Relaxed surfaces of GdAsAg12Cd11Ga12Te35 (Cm)

Miller indices refer to the conventional cell with roughly a = 12.8 Å, b = 26.5 Å, c = 14.8 Å, beta = 115.7°. A slab's termination, or an adsorbate's site, needn't be the most stable one. Unless it was free, the lattice is the bulk crystal's, which may come from another functional.

A (010) slab (12 Ag, 1 As, 11 Cd, 12 Ga, 1 Gd and 35 Te atoms, net moment 7 μB), relaxed in r2SCAN+rVV10 with the first 24 atoms held:
72
Lattice="12.9181 0 0 -6.4564 13.3279 0 0 0 26.5612" pbc="T T F"
Ga 9.561 2.071 11.996
Te 1.625 0.035 12.106
Cd 3.241 11.065 12.128
Ga 3.193 2.072 12.206
Te 8.145 4.287 12.178
Ag 9.638 6.611 12.167
Ag 3.252 6.73 12.211
Te 1.457 8.825 12.176
Te 7.901 8.777 12.178
Cd -3.282 11.028 12.18
Te 1.601 13.313 12.217
Te 1.819 4.316 12.259
Ag 0.009 0.022 14.327
Te 11.092 2.101 14.307
Te -1.579 6.649 14.338
Te 4.709 2.091 14.432
Cd -0.047 4.301 14.416
Cd 6.433 4.354 14.384
Te 4.866 6.674 14.421
Ga -0.128 8.781 14.378
Ga 6.336 8.791 14.389
Te -1.544 10.97 14.389
Te 4.956 11.001 14.367
Ag 0.004 13.273 14.446
Te 8.155 0.054 7.289
Te 1.63 0.039 7.46
Te 8.063 4.145 7.499
Te 1.736 4.177 7.491
Te 1.308 8.828 7.777
Te 7.78 8.779 7.781
Ga 2.79 2.049 8.443
Ga 9.24 2.062 8.438
Cd -3.682 11.017 8.418
Cd 2.79 11.082 8.381
Ag 9.093 6.471 8.466
Ag 2.64 6.561 8.497
Ag 0.419 13.297 9.725
Ag 0.033 0.351 9.78
Cd 6.573 4.46 9.838
Gd -0.061 4.182 9.89
Ga 6.358 8.835 9.942
Te -1.554 6.73 9.971
Te 4.897 6.688 9.991
Ga -0.069 8.878 9.957
Te -1.43 11.125 10.017
Te 5.064 11.148 9.97
Te 4.817 2.066 10.082
As 11.009 2.067 10.05
Te 1.508 8.722 16.499
Te 7.975 8.709 16.506
Ga 3.124 2.111 16.64
Ga 9.616 2.113 16.574
Te 1.802 4.403 16.564
Te 8.266 4.395 16.551
Te -4.81 13.313 16.561
Te 1.677 13.309 16.628
Cd -3.176 11.061 16.714
Cd 3.316 11.06 16.677
Ag -2.884 6.622 16.781
Ag 3.552 6.643 16.861
Ag -0.564 13.199 18.148
Ag 5.907 13.18 18.137
Cd -0.453 4.362 18.17
Cd 6.026 4.351 18.174
Ga 5.971 8.748 18.194
Ga -0.498 8.772 18.184
Te 4.522 2.135 18.814
Te 10.988 2.126 18.771
Te 4.818 10.843 19.041
Te -1.643 10.862 19.056
Te -1.547 6.702 19.206
Te 4.944 6.682 19.25

A (010) slab (12 Ag, 1 As, 11 Cd, 12 Ga, 1 Gd and 35 Te atoms, net moment 7 μB), relaxed in r2SCAN+rVV10 with the first 24 atoms held:
72
Lattice="12.9181 0 0 -6.4564 13.3279 0 0 0 26.5165" pbc="T T F"
Ag -0.141 0.423 12.161
Te 4.731 2.143 12.161
As 10.931 2.155 12.161
Gd -0.091 4.172 12.161
Cd 6.429 4.448 12.161
Te -1.586 6.737 12.161
Te 4.84 6.747 12.161
Ga -0.097 8.859 12.161
Ga 6.325 8.86 12.161
Te -1.538 11.022 12.161
Te 5.042 11.139 12.161
Ag 0.033 13.319 12.161
Ga 9.561 2.071 14.182
Te 1.625 0.035 14.292
Cd 3.241 11.065 14.315
Ga 3.193 2.072 14.392
Te 1.819 4.316 14.446
Te 8.145 4.287 14.364
Ag 9.638 6.611 14.353
Ag 3.252 6.73 14.397
Te 1.457 8.825 14.363
Te 7.901 8.777 14.364
Cd -3.282 11.028 14.366
Te 1.601 13.313 14.403
Te -1.524 6.732 7.33
Te 4.951 6.724 7.283
Te -1.703 10.874 7.488
Te 4.838 10.89 7.521
Te 4.541 2.151 7.708
Te 10.947 2.144 7.844
Cd -0.466 4.374 8.35
Cd 6.031 4.382 8.344
Ag -0.565 13.194 8.348
Ga -0.498 8.815 8.352
Ga 5.975 8.785 8.358
Ag 5.923 13.228 8.443
Ag -2.945 6.598 9.716
Ag 3.6 6.746 9.689
Ga 3.203 2.114 9.914
Te 1.872 4.445 9.908
Cd -3.198 11.095 9.856
Cd 3.341 11.14 9.891
Te 1.628 13.323 9.92
Te 1.651 0.046 10.037
Te 8.239 4.386 9.989
Te 7.977 8.729 10.05
Te 1.516 8.785 10.03
Ga 9.624 2.09 10.102
Te 11.185 2.031 16.378
Te 4.766 2.032 16.54
Te -1.561 6.657 16.521
Te -1.451 11.079 16.542
Te 5.048 11.069 16.519
Te 4.891 6.649 16.601
Ga -0.103 8.803 16.589
Ga 6.367 8.783 16.605
Cd 0.006 4.357 16.696
Cd 6.543 4.403 16.686
Ag -6.106 13.314 16.751
Ag 0.347 13.279 16.868
Ga 9.234 2.093 18.116
Ag 2.648 6.527 18.119
Ag 9.15 6.524 18.091
Cd 2.796 11.033 18.128
Ga 2.708 2.085 18.168
Cd -3.695 11.018 18.159
Te 1.296 8.811 18.762
Te 7.762 8.776 18.783
Te 1.564 4.188 19.019
Te 8.093 4.179 19.014
Te 1.653 0.024 19.194
Te 8.227 0.043 19.232

A (001) slab (12 Ag, 1 As, 11 Cd, 12 Ga, 1 Gd and 35 Te atoms, net moment 7 μB), relaxed in r2SCAN+rVV10 with the first 24 atoms held:
72
Lattice="12.9181 0 0 6.4591 13.2287 0 0 0 26.5736" pbc="T T F"
Te 4.84 0 12.081
Te 11.332 0 12.092
Ag 3.252 2.236 12.099
Ag 9.711 10.992 12.099
Ag 9.638 2.192 12.218
Te 4.866 4.447 12.154
Te 11.339 4.363 12.179
Ag 9.695 6.563 12.174
Ag 16.154 6.665 12.174
Te 11.325 8.782 12.154
Te 4.88 8.866 12.179
Ag 16.097 11.036 12.218
Cd 6.429 0 14.38
Te 8.145 2.203 14.541
Te 1.819 2.285 14.513
Cd 6.433 4.41 14.474
Cd 12.871 4.441 14.528
Te 8.18 6.612 14.512
Te 14.639 6.617 14.512
Cd 6.412 8.788 14.528
Cd 12.892 8.819 14.474
Te 8.278 10.944 14.513
Te 14.604 11.025 14.541
Gd 12.827 0 14.656
Te 5.045 0 7.674
Te 11.467 0 7.677
Te 5.052 4.408 7.717
Te 11.486 4.427 7.722
Te 5.027 8.802 7.722
Te 11.511 8.82 7.717
Cd 3.64 2.199 8.589
Cd 10.063 2.213 8.558
Cd 3.61 6.595 8.594
Cd 10.069 6.634 8.594
Cd 10.099 11.029 8.589
Cd 16.522 11.016 8.558
Ga 6.324 0 9.982
Ga 12.8 0 9.96
Ga 6.319 4.408 10.033
Ga 12.761 4.423 10.037
Ga 6.302 8.806 10.037
Ga 12.778 8.821 10.033
Te 1.358 2.221 10.077
Te 7.829 2.2 10.119
Te 7.823 6.609 10.132
Te 14.282 6.62 10.132
Te 7.817 11.008 10.077
Te 14.288 11.028 10.119
As 10.863 0 16.548
Te 4.708 0 16.644
Te 11.055 4.336 16.677
Te 4.678 4.438 16.7
Te 11.137 8.79 16.7
Te 4.596 8.893 16.677
Ga 3.142 2.209 16.825
Ga 9.532 6.58 16.798
Ga 15.992 6.649 16.798
Ga 9.601 11.02 16.825
Ga 9.51 2.014 16.86
Ga 15.969 11.214 16.86
Ag 0.107 0 17.895
Ag 6.918 4.449 18.25
Ag 13.351 4.396 18.16
Ag 6.892 8.832 18.16
Ag 13.377 8.779 18.25
Ag 6.896 0 18.283
Te 1.666 2.078 18.874
Te 8.125 11.151 18.874
Te 8.238 2.228 19.047
Te 14.743 6.562 19
Te 8.284 6.666 19
Te 14.697 11.001 19.047

A (110) slab (12 Ag, 1 As, 11 Cd, 12 Ga, 1 Gd and 35 Te atoms, net moment 7 μB), relaxed in r2SCAN+rVV10 with the first 27 atoms held:
72
Lattice="14.8094 0 0 2.8159 14.4495 0 0 0 25.8953" pbc="T T F"
Te 12.123 3.673 11.043
Te 8.108 8.634 11.27
Te 4.167 13.552 11.408
Cd 10.879 8.828 11.62
Ga 6.777 13.616 11.555
Ag 14.793 3.992 11.717
Te 4.724 1.74 11.935
Te 11.686 11.456 12.116
Te 15.528 6.605 12.159
Ga 14.298 11.747 12.325
Ag 7.43 1.979 12.506
Cd 3.482 6.838 12.492
As 14.819 14.108 12.674
Te 8.137 4.589 13.049
Te 4.253 9.475 13.049
Cd 10.918 4.803 13.343
Ga 6.844 9.567 13.313
Ag 14.367 0.023 13.504
Te 7.54 12.155 13.708
Te 0.677 2.546 13.947
Te 11.675 7.438 13.93
Ga 14.273 7.595 14.178
Cd 3.454 2.765 14.261
Ag 10.246 12.414 14.269
Te 14.939 10.191 14.528
Te 8.055 0.607 14.834
Te 4.263 5.407 14.782
Te 1.432 7.023 7.327
Te 5.165 2.387 7.7
Te 8.872 5.443 8.244
Te 4.562 9.829 8.322
Te 12.73 0.702 8.4
Ga 3.461 7.511 8.605
Cd 7.551 3.093 8.73
Ag 15.598 12.629 9.074
Te 1.358 3.545 9.295
Te 12.158 7.773 9.327
Te 7.855 12.906 9.328
Ga 11.025 5.534 9.549
Ag 14.944 7.57 9.633
Ag 6.857 10.383 9.615
Cd 0.402 1.05 9.667
Ga 3.881 3.27 9.695
Te 4.77 5.798 10.224
Te 8.88 1.134 10.28
Te 15.441 10.398 10.415
Cd 10.347 13.167 10.404
Cd 3.416 10.898 10.626
Ga 11.487 0.987 10.668
Ag 7.56 5.934 10.658
Gd 11.022 0.792 15.008
Ga 6.858 5.637 15.014
Ag 2.862 9.908 15.429
Te 7.624 8.18 15.53
Cd 6.013 13.696 15.476
Te 12.024 3.495 15.596
Ag 10.55 9.218 15.578
Te 3.417 12.822 15.649
Ga 14.707 3.808 16.068
Ga 6.526 2.029 16.258
Cd 13.216 11.476 16.286
Ag 2.786 7.007 16.439
Te 14.897 6.374 16.495
Cd 5.241 8.647 16.737
Te 4.094 1.498 16.812
Ag 9.723 3.919 16.757
Ga 14.173 0.142 16.975
Te 10.616 11.45 16.964
Te 7.195 4.298 17.346
Te 14.556 13.823 17.524
Te 15.103 2.236 18.116
Te 3.065 9.17 18.101
